Relaxed point defects in HgSe (P3221)

Each is one defect in a periodic cell, named by the atoms that it adds and removes. Nearby atoms may have rearranged, and its site needn't be the most stable one. Unless it was free, the lattice is the bulk crystal's, which may come from another functional.

As in place of one Se atom (AsHg27Se26, charge +1), relaxed in r2SCAN:
54
Lattice="6.6218 -3.8231 -9.8976 0 7.6462 -9.8976 6.6218 3.8231 9.8976" pbc="T T T"
Hg 5.966 4.907 -16.525
Se 3.314 5.713 -14.819
Hg 7.945 3.897 -13.232
Se 7.761 1.936 -11.568
Se 9.926 5.655 -11.647
Se 5.592 5.614 -11.505
Hg 7.77 -0.804 -10.048
Hg 8.215 6.464 -9.977
Hg 6.031 2.648 -9.853
Hg 3.916 6.058 -9.547
As 2.39 7.92 -8.817
Se 8.882 3.84 -8.311
Se 6.706 7.578 -8.269
Se 11.052 7.645 -8.298
Se 6.45 0.218 -8.134
Se 4.54 3.78 -8.12
Hg 8.284 1.158 -6.703
Hg 6.244 5.027 -6.706
Hg 1.482 4.891 -6.581
Hg 10.439 4.899 -6.642
Hg 8.199 8.691 -6.551
Hg 3.508 1.036 -6.313
Se 3.127 6.085 -5.153
Se 7.615 -1.836 -4.983
Se 9.93 1.882 -4.947
Se 7.859 5.732 -4.897
Se 12.104 5.735 -4.944
Se 1.105 1.872 -4.801
Se 5.34 1.901 -4.736
Hg 4.351 4.186 -3.875
Hg 10.041 -0.171 -3.485
Hg 5.723 7.703 -3.353
Hg 12.161 3.855 -3.286
Hg 7.967 3.826 -3.231
Hg 10.172 7.714 -3.169
Hg 5.528 0.02 -3.023
Se 5.452 5.653 -1.826
Se 7.589 9.383 -1.694
Se 7.724 1.93 -1.574
Se 12.085 1.982 -1.604
Se 10.007 5.761 -1.552
Se 3.08 1.566 -0.887
Hg 3.592 6.355 -0.18
Hg 5.98 2.795 0.028
Hg 6.005 10.378 -0.018
Hg 10.323 2.696 0.065
Hg 8.33 6.493 0.166
Se 4.451 4.015 1.618
Se 8.772 3.812 1.717
Se 6.622 7.556 1.673
Hg 3.871 1.154 2.962
Hg 5.991 5.006 3.363
Se 5.495 1.914 4.826
Hg 7.761 3.651 6.58

As in place of one Se atom (AsHg27Se26, atomic moments summing to 0.6 μB), loosely relaxed in r2SCAN:
54
Lattice="6.6218 -3.8231 -9.8976 0 7.6462 -9.8976 6.6218 3.8231 9.8976" pbc="T T T"
Hg 5.963 4.893 -16.484
Se 7.674 5.724 -14.827
Hg 7.848 3.83 -13.176
Se 9.94 5.738 -11.555
Se 7.751 1.909 -11.545
Se 5.538 5.718 -11.521
Hg 6.019 2.703 -9.897
Hg 8.207 6.549 -9.919
Hg 12.584 6.556 -9.94
Hg 3.808 6.507 -9.827
Se 8.864 3.827 -8.278
As 2.197 7.72 -8.31
Se 6.662 7.665 -8.276
Se 11.039 7.658 -8.275
Se 6.649 0.001 -8.244
Se 4.461 3.798 -8.243
Hg 3.81 8.728 -6.653
Hg 3.808 1.089 -6.595
Hg 8.24 1.054 -6.605
Hg 6.027 4.879 -6.594
Hg 10.428 4.885 -6.612
Hg 1.599 4.951 -6.624
Hg 8.212 8.726 -6.602
Se 9.945 1.888 -4.959
Se 3.325 5.725 -4.957
Se 7.753 5.716 -4.968
Se 12.161 5.704 -4.977
Se 5.491 1.898 -4.903
Hg 5.647 -0.015 -3.26
Hg 10.086 -0.031 -3.33
Hg 3.432 3.809 -3.289
Hg 7.891 3.829 -3.302
Hg 12.324 3.825 -3.305
Hg 5.664 7.672 -3.309
Hg 10.094 7.681 -3.283
Se 5.53 5.753 -1.671
Se 9.967 5.766 -1.652
Se 7.688 9.566 -1.689
Se 3.331 1.891 -1.625
Se 7.772 1.938 -1.642
Se 12.173 1.943 -1.634
Hg 1.562 2.624 0.037
Hg 6.021 2.717 -0.008
Hg 10.421 2.738 -0.006
Hg 3.794 6.548 -0.029
Hg 8.229 6.569 -0.02
Se 4.453 3.849 1.612
Se 8.867 3.856 1.632
Se 6.67 7.702 1.606
Hg 6.008 4.904 3.283
Se 5.511 1.912 4.922
Se 9.934 1.91 4.936
Se 7.722 5.734 4.927
Hg 7.858 3.818 6.562

Na in place of one Hg atom (Hg26NaSe27, charge -1), relaxed in r2SCAN:
54
Lattice="6.6218 -3.8231 -9.8976 0 7.6462 -9.8976 6.6218 3.8231 9.8976" pbc="T T T"
Hg 6.081 5.026 -16.61
Se 5.552 1.958 -14.82
Na 8.405 3.847 -13.169
Se 5.579 5.692 -11.558
Se 9.999 5.798 -11.519
Se 7.8 1.777 -11.405
Hg 8.08 -0.853 -10.067
Hg 10.219 2.602 -9.975
Hg 3.852 6.51 -9.898
Hg 6.082 2.643 -9.807
Hg 8.242 6.484 -9.83
Se 6.496 -0.009 -8.263
Se 4.465 3.815 -8.261
Se 8.869 3.927 -8.255
Se 2.251 7.576 -8.263
Se 6.624 7.667 -8.281
Se 11.081 7.672 -8.251
Hg 1.634 4.964 -6.669
Hg 3.763 1.076 -6.617
Hg 6.028 4.891 -6.608
Hg 10.473 4.968 -6.613
Hg 8.155 8.737 -6.591
Hg 3.613 8.793 -6.497
Hg 8.074 0.825 -6.443
Se 7.771 -1.766 -5.071
Se 9.869 1.889 -4.989
Se 3.358 5.68 -4.963
Se 7.732 5.73 -4.954
Se 5.501 9.543 -4.955
Se 9.893 9.551 -4.956
Se 5.479 1.868 -4.945
Hg 5.681 -0.059 -3.317
Hg 10.096 0.043 -3.284
Hg 3.485 3.77 -3.319
Hg 7.86 3.843 -3.282
Hg 12.25 3.86 -3.305
Hg 5.684 7.648 -3.293
Hg 10.086 7.644 -3.311
Se 12.093 1.946 -1.672
Se 3.269 1.926 -1.613
Se 7.687 1.935 -1.641
Se 5.525 5.758 -1.629
Se 9.907 5.761 -1.64
Se 7.756 9.581 -1.633
Hg 5.925 2.7 0.002
Hg 10.358 2.721 -0.011
Hg 8.136 6.554 -0.028
Hg 6.022 10.376 0.015
Se 4.365 3.849 1.622
Se 8.802 3.843 1.627
Se 6.624 7.678 1.65
Hg 5.914 4.919 3.301
Se 7.667 5.713 4.934
Hg 7.854 3.809 6.58

Na in place of one Hg atom (Hg26NaSe27, charge +1), relaxed in r2SCAN:
54
Lattice="6.6218 -3.8231 -9.8976 0 7.6462 -9.8976 6.6218 3.8231 9.8976" pbc="T T T"
Hg 6.031 5.054 -16.592
Hg 3.653 4.032 -13.02
Na 7.811 4.454 -12.791
Se 7.984 1.699 -12.132
Se 5.487 5.777 -11.503
Se 10.031 5.836 -11.517
Hg 3.647 6.398 -9.782
Hg 8.325 6.612 -9.83
Hg 5.228 2.221 -9.401
Se 6.702 0.232 -8.616
Se 8.874 3.827 -8.392
Se 11.086 7.744 -8.293
Se 6.659 7.641 -8.249
Se 4.185 4.128 -7.975
Se 2.187 7.446 -7.923
Hg 8.324 0.98 -6.763
Hg 10.386 4.923 -6.7
Hg 6.128 4.955 -6.639
Hg 3.493 1.067 -6.54
Hg 8.182 8.686 -6.537
Hg 1.323 5.118 -6.389
Hg 3.741 8.663 -6.379
Se 7.699 -1.516 -5.194
Se 5.502 1.829 -5.133
Se 9.964 1.893 -5.055
Se 12.024 5.826 -5.008
Se 7.827 5.678 -4.945
Se 5.558 9.54 -4.883
Se 2.76 5.588 -4.16
Hg 3.916 3.32 -3.602
Hg 5.843 -0.105 -3.428
Hg 7.88 3.68 -3.419
Hg 12.186 3.917 -3.36
Hg 10.15 0.05 -3.33
Hg 5.758 7.677 -3.203
Se 12.139 1.968 -1.757
Se 7.694 1.829 -1.729
Se 3.381 1.741 -1.608
Se 5.702 5.722 -1.618
Se 10.075 5.831 -1.567
Se 7.837 9.585 -1.552
Hg 1.582 3.188 -0.626
Hg 5.933 2.598 -0.065
Hg 10.406 2.642 -0.045
Hg 8.102 6.428 0.002
Hg 3.998 6.508 0.079
Hg 6.06 10.356 0.066
Se 8.771 3.808 1.495
Se 4.428 3.778 1.601
Se 6.615 7.677 1.656
Hg 5.994 4.864 3.26
Se 7.749 5.672 4.903
Se 9.898 1.954 4.954
Hg 8.007 3.809 6.63

Na in place of one Hg atom (Hg26NaSe27, charge -1), relaxed in r2SCAN+rVV10:
54
Lattice="6.4478 -3.7226 -9.7935 0 7.4453 -9.7935 6.4478 3.7226 9.7935" pbc="T T T"
Hg 5.834 4.952 -16.345
Se 5.443 1.977 -14.649
Na 8.007 3.714 -13.056
Se 5.455 5.491 -11.456
Se 9.741 5.544 -11.409
Se 7.579 1.602 -11.337
Hg 7.84 -1.044 -9.878
Hg 9.921 2.454 -9.865
Hg 5.823 2.493 -9.771
Hg 3.645 6.227 -9.805
Hg 12.168 6.238 -9.797
Hg 7.935 6.203 -9.738
Se 6.272 0.022 -8.16
Se 4.24 3.736 -8.222
Se 8.521 3.759 -8.166
Se 2.079 7.443 -8.21
Se 6.358 7.468 -8.187
Se 10.675 7.476 -8.14
Hg 1.506 4.894 -6.598
Hg 3.636 1.162 -6.541
Hg 5.77 4.884 -6.526
Hg 10.102 4.906 -6.514
Hg 3.549 8.62 -6.478
Hg 7.913 8.608 -6.513
Hg 7.886 0.977 -6.402
Se 7.59 -1.608 -4.965
Se 3.245 -1.752 -4.875
Se 1.083 1.955 -4.879
Se 5.383 1.979 -4.875
Se 9.7 1.977 -4.892
Se 3.271 5.646 -4.924
Se 7.564 5.687 -4.896
Hg 5.737 -0.016 -3.307
Hg 9.985 0.04 -3.253
Hg 3.522 3.703 -3.292
Hg 7.836 3.748 -3.26
Hg 12.143 3.735 -3.25
Hg 5.682 7.456 -3.274
Hg 9.997 7.454 -3.273
Se 3.24 1.79 -1.622
Se 7.542 1.796 -1.64
Se 11.84 1.776 -1.624
Se 5.39 5.513 -1.65
Se 9.687 5.515 -1.642
Se 7.558 9.239 -1.621
Hg 5.719 2.506 -0.009
Hg 10.051 2.508 0.027
Hg 7.861 6.243 -0.031
Se 4.188 3.743 1.602
Se 8.494 3.747 1.61
Se 6.335 7.455 1.602
Hg 5.749 4.889 3.266
Se 5.399 1.96 4.904
Hg 7.835 3.726 6.527

Na in place of one Hg atom (Hg26NaSe27, charge +1), loosely relaxed in r2SCAN+rVV10:
54
Lattice="6.4478 -3.7226 -9.7935 0 7.4453 -9.7935 6.4478 3.7226 9.7935" pbc="T T T"
Hg 3.609 3.87 -12.992
Na 7.601 4.246 -12.769
Se 7.818 1.615 -11.907
Se 5.405 5.49 -11.363
Se 9.761 5.563 -11.421
Hg 3.504 6.204 -9.755
Hg 7.973 6.277 -9.77
Hg 5.159 2.151 -9.452
Se 6.489 0.174 -8.488
Se 8.454 3.704 -8.311
Se 6.392 7.462 -8.18
Se 10.682 7.526 -8.216
Se 2.065 7.347 -7.953
Se 4.021 3.974 -7.924
Hg 10.029 4.923 -6.684
Hg 5.806 -2.495 -6.588
Hg 8.065 1.059 -6.619
Hg 5.877 4.865 -6.495
Hg 7.943 8.597 -6.504
Hg 3.451 1.213 -6.446
Hg 1.304 5.086 -6.411
Hg 3.659 8.539 -6.399
Se 7.558 -1.457 -5.131
Se 5.469 1.883 -4.997
Se 3.262 -1.709 -4.897
Se 1.129 1.954 -4.888
Se 9.762 1.978 -4.931
Se 7.635 5.673 -4.88
Se 11.731 5.744 -4.94
Se 2.683 5.568 -4.114
Hg 7.877 3.642 -3.358
Hg 11.948 3.739 -3.39
Hg 5.868 -0.08 -3.299
Hg 10.024 0.037 -3.289
Hg 4.166 3.475 -3.326
Hg 5.645 7.394 -3.235
Se 7.578 1.759 -1.671
Se 11.864 1.824 -1.711
Se 3.385 1.588 -1.607
Se 5.507 5.434 -1.626
Se 9.751 5.599 -1.598
Se 7.608 9.238 -1.591
Hg 1.512 2.845 -0.513
Hg 3.589 6.177 -0.084
Hg 5.754 2.395 0.03
Hg 10.071 2.494 -0.026
Hg 5.779 9.959 0.017
Hg 7.858 6.217 0.058
Se 8.503 3.74 1.546
Se 4.227 3.672 1.633
Se 6.301 7.448 1.65
Hg 5.822 4.861 3.232
Se 5.454 1.905 4.977
Hg 7.883 3.717 6.527

As in place of one Se atom (AsHg27Se26, charge +1), relaxed in r2SCAN+rVV10:
54
Lattice="6.4478 -3.7226 -9.7935 0 7.4453 -9.7935 6.4478 3.7226 9.7935" pbc="T T T"
Hg 5.741 4.901 -16.335
Se 5.404 1.998 -14.687
Hg 7.937 3.795 -13.109
Hg 3.59 3.732 -13.015
Se 7.589 1.793 -11.479
Se 9.725 5.472 -11.468
Se 5.465 5.31 -11.354
Hg 7.547 -0.769 -10.006
Hg 9.927 2.45 -9.872
Hg 5.804 2.506 -9.801
Hg 7.933 6.201 -9.82
Hg 3.699 5.81 -9.494
As 2.219 7.686 -8.726
Se 8.521 3.763 -8.178
Se 6.401 7.415 -8.186
Se 10.661 7.471 -8.22
Se 6.216 0.131 -8.04
Se 4.297 3.567 -8.029
Hg 7.983 1.152 -6.552
Hg 5.918 4.957 -6.603
Hg 1.473 4.759 -6.51
Hg 10.1 4.904 -6.546
Hg 7.908 8.584 -6.483
Hg 3.487 1.043 -6.353
Se 3.166 5.951 -5.102
Se 3.247 -1.779 -4.857
Se 7.473 -1.685 -4.901
Se 9.677 1.957 -4.852
Se 1.112 1.978 -4.79
Se 7.6 5.685 -4.824
Se 5.263 1.856 -4.683
Hg 4.304 4.057 -3.675
Hg 9.929 -0.09 -3.364
Hg 11.981 3.744 -3.327
Hg 5.773 7.536 -3.288
Hg 7.871 3.712 -3.221
Hg 5.687 -0.114 -3.075
Se 11.777 1.84 -1.655
Se 5.367 5.513 -1.694
Se 7.499 9.149 -1.668
Se 7.492 1.772 -1.591
Se 9.723 5.488 -1.596
Se 3.006 1.456 -0.938
Hg 9.961 2.494 0.011
Hg 5.698 2.573 0.017
Hg 5.835 10.04 0.019
Hg 8.013 6.243 0.103
Se 4.215 3.895 1.606
Se 6.364 7.438 1.598
Se 8.445 3.707 1.653
Hg 3.668 1.171 2.979
Hg 5.793 4.898 3.334
Se 5.352 1.966 4.809
Hg 7.712 3.672 6.535

As in place of one Se atom (AsHg27Se26, charge +3), relaxed in r2SCAN+rVV10:
54
Lattice="6.4478 -3.7226 -9.7935 0 7.4453 -9.7935 6.4478 3.7226 9.7935" pbc="T T T"
Hg 5.786 4.823 -16.382
Se 5.393 1.97 -14.707
Hg 7.966 3.78 -13.089
Se 5.578 5.31 -11.509
Se 7.575 1.789 -11.439
Se 9.713 5.496 -11.436
Hg 7.481 -0.752 -9.924
Hg 9.901 2.442 -9.846
Hg 5.786 2.503 -9.767
Hg 7.882 6.205 -9.794
Hg 3.753 5.752 -9.743
As 2.411 7.662 -8.747
Se 8.488 3.771 -8.183
Se 6.316 7.417 -8.16
Se 10.661 7.461 -8.249
Se 4.24 3.618 -8.066
Se 6.153 0.173 -7.988
Hg 10.092 4.876 -6.56
Hg 5.875 4.971 -6.619
Hg 7.926 1.188 -6.495
Hg 1.447 4.74 -6.502
Hg 7.877 8.564 -6.48
Hg 3.461 1.091 -6.37
Se 3.149 5.979 -5.138
Se 7.597 -1.792 -5.049
Se 3.259 -1.808 -4.881
Se 9.684 1.948 -4.844
Se 1.119 1.958 -4.815
Se 7.546 5.669 -4.811
Se 5.255 1.897 -4.707
Hg 4.322 4.121 -3.691
Hg 9.915 -0.063 -3.316
Hg 11.981 3.745 -3.314
Hg 9.995 7.375 -3.31
Hg 7.906 3.71 -3.202
Hg 5.809 7.481 -3.225
Hg 5.564 -0.016 -3.061
Se 11.804 1.831 -1.651
Se 7.486 1.763 -1.581
Se 5.355 5.473 -1.63
Se 9.73 5.484 -1.61
Se 7.581 9.171 -1.626
Se 2.918 1.469 -0.897
Hg 9.993 2.516 -0.002
Hg 5.866 10.038 0.023
Hg 5.849 2.683 0.087
Hg 8.015 6.226 0.096
Se 8.451 3.697 1.629
Se 4.204 3.811 1.642
Se 6.352 7.43 1.574
Hg 3.61 1.324 3.174
Hg 5.772 4.933 3.314
Se 5.454 1.968 4.924
Hg 7.693 3.602 6.446

As in place of one Se atom (AsHg27Se26, atomic moments summing to 0.6 μB), loosely relaxed in r2SCAN+rVV10:
54
Lattice="6.4478 -3.7226 -9.7935 0 7.4453 -9.7935 6.4478 3.7226 9.7935" pbc="T T T"
Hg 5.757 4.851 -16.273
Se 5.438 1.934 -14.696
Hg 5.732 0.004 -13.059
Hg 7.833 3.728 -13.053
Se 7.575 1.761 -11.431
Se 5.42 5.477 -11.399
Se 9.715 5.5 -11.446
Hg 5.786 2.511 -9.796
Hg 7.923 6.24 -9.806
Hg 12.187 6.262 -9.823
Hg 3.635 6.234 -9.731
Se 6.351 0.011 -8.162
Se 4.243 3.68 -8.153
Se 8.526 3.735 -8.198
As 2.042 7.454 -8.207
Se 6.396 7.457 -8.185
Se 10.657 7.459 -8.181
Hg 1.476 5.014 -6.598
Hg 3.637 8.613 -6.605
Hg 7.946 1.121 -6.514
Hg 3.627 1.166 -6.505
Hg 10.094 4.848 -6.521
Hg 5.813 4.859 -6.522
Hg 7.94 8.601 -6.511
Se 3.268 -1.759 -4.876
Se 7.526 -1.75 -4.857
Se 1.107 1.98 -4.895
Se 9.711 1.952 -4.888
Se 3.267 5.717 -4.902
Se 7.585 5.676 -4.888
Se 5.362 1.967 -4.81
Hg 9.991 -0.026 -3.308
Hg 3.501 3.73 -3.264
Hg 7.819 3.725 -3.272
Hg 5.677 7.478 -3.313
Hg 5.66 -0.018 -3.235
Hg 9.969 7.474 -3.248
Se 5.388 5.51 -1.703
Se 7.515 9.226 -1.685
Se 3.243 1.749 -1.616
Se 7.575 1.787 -1.636
Se 11.866 1.796 -1.624
Se 9.726 5.51 -1.649
Hg 5.764 2.527 -0.014
Hg 10.044 2.518 0.003
Hg 3.619 6.232 -0.017
Hg 7.928 6.26 -0.025
Hg 1.421 2.365 0.086
Se 8.51 3.746 1.617
Se 4.221 3.788 1.566
Se 6.378 7.48 1.57
Hg 5.78 4.899 3.257
Se 5.403 1.985 4.865
Hg 7.797 3.729 6.491

As in place of one Se atom (AsHg27Se26, charge +2, atomic moments summing to 0.7 μB), relaxed in r2SCAN+rVV10:
54
Lattice="6.4478 -3.7226 -9.7935 0 7.4453 -9.7935 6.4478 3.7226 9.7935" pbc="T T T"
Hg 5.755 4.877 -16.358
Se 5.403 1.989 -14.7
Hg 7.962 3.792 -13.114
Se 7.584 1.801 -11.454
Se 9.726 5.479 -11.459
Se 5.523 5.298 -11.435
Hg 7.526 -0.742 -9.992
Hg 9.909 2.445 -9.865
Hg 5.783 2.503 -9.784
Hg 7.919 6.199 -9.812
Hg 3.742 5.799 -9.634
As 2.311 7.668 -8.719
Se 8.507 3.769 -8.179
Se 6.367 7.41 -8.181
Se 10.663 7.473 -8.244
Se 6.185 0.149 -8.031
Se 4.261 3.602 -8.045
Hg 5.91 4.947 -6.611
Hg 10.095 4.898 -6.552
Hg 7.949 1.171 -6.536
Hg 1.451 4.761 -6.511
Hg 7.897 8.57 -6.488
Hg 3.478 1.065 -6.378
Se 3.151 5.97 -5.121
Se 7.515 -1.716 -4.966
Se 3.255 -1.794 -4.876
Se 9.678 1.949 -4.858
Se 1.118 1.971 -4.81
Se 7.579 5.674 -4.82
Se 5.259 1.874 -4.708
Hg 4.311 4.086 -3.691
Hg 9.935 -0.076 -3.344
Hg 11.963 3.738 -3.338
Hg 10.023 7.421 -3.263
Hg 5.789 7.511 -3.261
Hg 7.88 3.705 -3.218
Hg 5.666 -0.086 -3.103
Se 11.785 1.837 -1.664
Se 5.36 5.496 -1.671
Se 7.542 9.167 -1.656
Se 7.486 1.758 -1.597
Se 9.729 5.49 -1.601
Se 2.962 1.452 -0.908
Hg 9.98 2.512 0
Hg 5.774 2.626 0.04
Hg 5.857 10.048 0.017
Hg 8.012 6.243 0.094
Se 8.443 3.7 1.633
Se 4.214 3.856 1.613
Se 6.354 7.44 1.579
Hg 3.669 1.237 3.058
Hg 5.787 4.917 3.314
Se 5.405 1.971 4.861
Hg 7.702 3.648 6.487

Ag in place of one Hg atom (AgHg26Se27, charge +1), relaxed in r2SCAN+rVV10:
54
Lattice="6.4478 -3.7226 -9.7935 0 7.4453 -9.7935 6.4478 3.7226 9.7935" pbc="T T T"
Hg 5.769 4.886 -16.325
Hg 3.703 3.839 -12.973
Ag 7.807 4.315 -12.823
Se 7.821 1.84 -12.062
Se 5.432 5.476 -11.352
Se 9.74 5.587 -11.417
Hg 3.579 6.232 -9.741
Hg 7.966 6.297 -9.747
Hg 5.04 2.084 -9.311
Se 6.477 0.119 -8.424
Se 8.457 3.693 -8.333
Se 6.372 7.463 -8.162
Se 10.683 7.516 -8.245
Se 2.065 7.366 -7.999
Se 3.997 3.984 -7.861
Hg 8.073 1.108 -6.652
Hg 10.049 4.857 -6.69
Hg 5.91 4.821 -6.483
Hg 1.324 5.083 -6.483
Hg 7.933 8.577 -6.483
Hg 3.433 1.162 -6.391
Hg 3.621 8.577 -6.413
Se 7.522 -1.565 -5.03
Se 5.485 1.844 -4.989
Se 11.734 5.744 -4.986
Se 3.257 -1.74 -4.881
Se 1.126 1.937 -4.872
Se 9.743 1.977 -4.931
Se 7.655 5.652 -4.882
Se 2.758 5.537 -4.227
Hg 4.059 3.444 -3.395
Hg 12 3.786 -3.387
Hg 5.82 -0.079 -3.27
Hg 10.032 0.058 -3.277
Hg 7.844 3.633 -3.346
Hg 5.646 7.424 -3.24
Se 11.875 1.876 -1.71
Se 5.497 5.442 -1.658
Se 3.347 1.66 -1.606
Se 7.571 1.761 -1.648
Se 9.78 5.558 -1.589
Se 7.612 9.22 -1.59
Hg 1.49 2.92 -0.501
Hg 3.618 6.2 -0.101
Hg 5.744 2.415 0.036
Hg 10.036 2.464 -0.029
Hg 7.832 6.168 0.015
Hg 5.822 9.982 0.022
Se 4.222 3.693 1.634
Se 8.49 3.727 1.568
Se 6.308 7.419 1.632
Hg 5.816 4.882 3.232
Se 5.428 1.929 4.968
Hg 7.846 3.7 6.541

Tl in place of one Hg atom (Hg26Se27Tl, charge +1), relaxed in r2SCAN+rVV10:
54
Lattice="6.4478 -3.7226 -9.7935 0 7.4453 -9.7935 6.4478 3.7226 9.7935" pbc="T T T"
Hg 5.721 4.875 -16.346
Se 5.415 1.959 -14.672
Tl 8.061 3.732 -13.068
Se 9.668 5.468 -11.468
Se 7.499 1.769 -11.394
Se 5.428 5.506 -11.449
Hg 7.907 -1.175 -9.793
Hg 5.672 2.495 -9.769
Hg 3.625 6.223 -9.793
Hg 7.838 6.184 -9.815
Se 6.333 0.008 -8.189
Se 8.505 3.731 -8.174
Se 10.642 7.427 -8.225
Se 2.081 7.462 -8.193
Se 6.366 7.463 -8.18
Se 4.197 3.778 -8.143
Hg 5.86 4.872 -6.562
Hg 3.671 8.617 -6.563
Hg 7.918 1.123 -6.524
Hg 3.603 1.158 -6.503
Hg 1.431 4.923 -6.513
Hg 10.086 4.898 -6.541
Hg 7.943 8.601 -6.537
Se 3.264 -1.768 -4.893
Se 7.508 -1.739 -4.933
Se 9.69 1.948 -4.897
Se 1.112 1.967 -4.882
Se 5.378 1.982 -4.87
Se 7.57 5.68 -4.867
Se 3.221 5.726 -4.849
Hg 10.017 0.002 -3.282
Hg 3.567 3.738 -3.252
Hg 7.82 3.708 -3.279
Hg 12.075 3.692 -3.308
Hg 9.955 7.449 -3.281
Hg 5.712 7.457 -3.26
Hg 5.647 0.04 -3.248
Se 11.826 1.774 -1.651
Se 3.254 1.798 -1.623
Se 7.559 1.782 -1.635
Se 5.401 5.513 -1.635
Se 9.712 5.527 -1.626
Se 7.579 9.244 -1.639
Hg 5.766 2.532 -0.003
Hg 10.025 2.532 -0.026
Hg 3.622 6.222 0.038
Hg 7.907 6.244 0.011
Hg 5.858 9.993 0.056
Se 4.222 3.736 1.613
Se 8.509 3.744 1.607
Se 6.355 7.458 1.61
Hg 5.791 4.871 3.274
Se 5.409 1.961 4.919
Hg 7.828 3.751 6.535

Tl in place of one Hg atom (Hg26Se27Tl, charge -1), relaxed in r2SCAN+rVV10:
54
Lattice="6.4478 -3.7226 -9.7935 0 7.4453 -9.7935 6.4478 3.7226 9.7935" pbc="T T T"
Se 5.434 2.005 -14.677
Tl 7.743 3.708 -13.037
Se 5.449 5.505 -11.442
Se 9.781 5.553 -11.367
Se 7.632 1.385 -11.213
Hg 7.832 -1.095 -9.852
Hg 9.961 2.468 -9.846
Hg 3.608 6.225 -9.794
Hg 12.169 6.253 -9.787
Hg 5.809 2.392 -9.747
Hg 7.919 6.169 -9.73
Se 8.507 3.749 -8.178
Se 4.257 3.761 -8.242
Se 2.064 7.475 -8.176
Se 6.362 7.48 -8.187
Se 6.233 0.031 -8.13
Se 10.688 7.498 -8.113
Hg 1.533 4.927 -6.594
Hg 5.836 -2.445 -6.524
Hg 3.663 1.165 -6.548
Hg 5.77 4.891 -6.511
Hg 10.083 4.91 -6.523
Hg 3.59 8.642 -6.496
Hg 7.936 8.61 -6.525
Hg 7.889 1.064 -6.418
Se 7.636 -1.416 -5.054
Se 3.249 -1.734 -4.871
Se 1.104 1.98 -4.873
Se 5.384 2.009 -4.867
Se 9.743 2.014 -4.88
Se 3.313 5.638 -4.908
Se 7.578 5.697 -4.891
Hg 1.411 0.03 -3.256
Hg 5.741 0.024 -3.274
Hg 10.022 0.04 -3.258
Hg 3.561 3.686 -3.263
Hg 7.867 3.747 -3.268
Hg 12.144 3.724 -3.292
Hg 5.674 7.467 -3.264
Hg 9.995 7.473 -3.269
Se 3.285 1.745 -1.612
Se 7.566 1.804 -1.638
Se 11.84 1.767 -1.632
Se 5.414 5.521 -1.64
Se 9.715 5.531 -1.639
Se 7.566 9.257 -1.616
Hg 5.731 2.505 -0.008
Hg 10.059 2.501 0.034
Hg 7.887 6.256 -0.02
Se 4.21 3.755 1.611
Se 8.502 3.762 1.612
Se 6.36 7.477 1.61
Hg 5.78 4.902 3.265
Se 5.411 1.973 4.916

Tl in place of one Hg atom (Hg26Se27Tl, atomic moments summing to 0.7 μB), relaxed in r2SCAN+rVV10:
54
Lattice="6.4478 -3.7226 -9.7935 0 7.4453 -9.7935 6.4478 3.7226 9.7935" pbc="T T T"
Hg 5.762 4.944 -16.349
Se 5.431 1.978 -14.67
Tl 7.919 3.716 -13.067
Se 5.445 5.483 -11.45
Se 9.743 5.515 -11.394
Se 7.547 1.561 -11.282
Hg 7.886 -1.116 -9.837
Hg 5.729 2.441 -9.751
Hg 9.993 2.474 -9.802
Hg 3.627 6.216 -9.8
Hg 7.882 6.183 -9.781
Se 6.302 0.003 -8.172
Se 8.501 3.726 -8.159
Se 4.214 3.755 -8.193
Se 2.071 7.461 -8.206
Se 6.356 7.455 -8.187
Se 10.653 7.452 -8.167
Hg 1.48 4.89 -6.55
Hg 7.909 1.065 -6.468
Hg 3.61 1.165 -6.519
Hg 5.807 4.88 -6.543
Hg 10.087 4.9 -6.529
Hg 3.625 8.604 -6.538
Hg 7.922 8.598 -6.528
Se 7.554 -1.549 -5.029
Se 3.245 -1.763 -4.882
Se 1.103 1.962 -4.882
Se 5.382 1.976 -4.874
Se 9.711 1.959 -4.883
Se 3.28 5.657 -4.91
Se 7.567 5.677 -4.878
Hg 5.694 -0.003 -3.28
Hg 10.012 0.013 -3.252
Hg 3.582 3.701 -3.282
Hg 7.827 3.714 -3.278
Hg 12.095 3.716 -3.287
Hg 9.952 7.445 -3.281
Hg 5.677 7.455 -3.259
Se 3.262 1.777 -1.627
Se 7.554 1.781 -1.638
Se 11.833 1.77 -1.643
Se 5.387 5.508 -1.639
Se 9.697 5.518 -1.635
Se 7.562 9.241 -1.632
Hg 5.747 2.516 -0.008
Hg 10.032 2.506 -0.005
Hg 7.89 6.244 -0.001
Hg 5.795 9.984 0.038
Se 4.211 3.734 1.61
Se 8.501 3.74 1.607
Se 6.345 7.458 1.608
Hg 5.778 4.873 3.272
Se 5.396 1.952 4.912
Hg 7.833 3.745 6.538
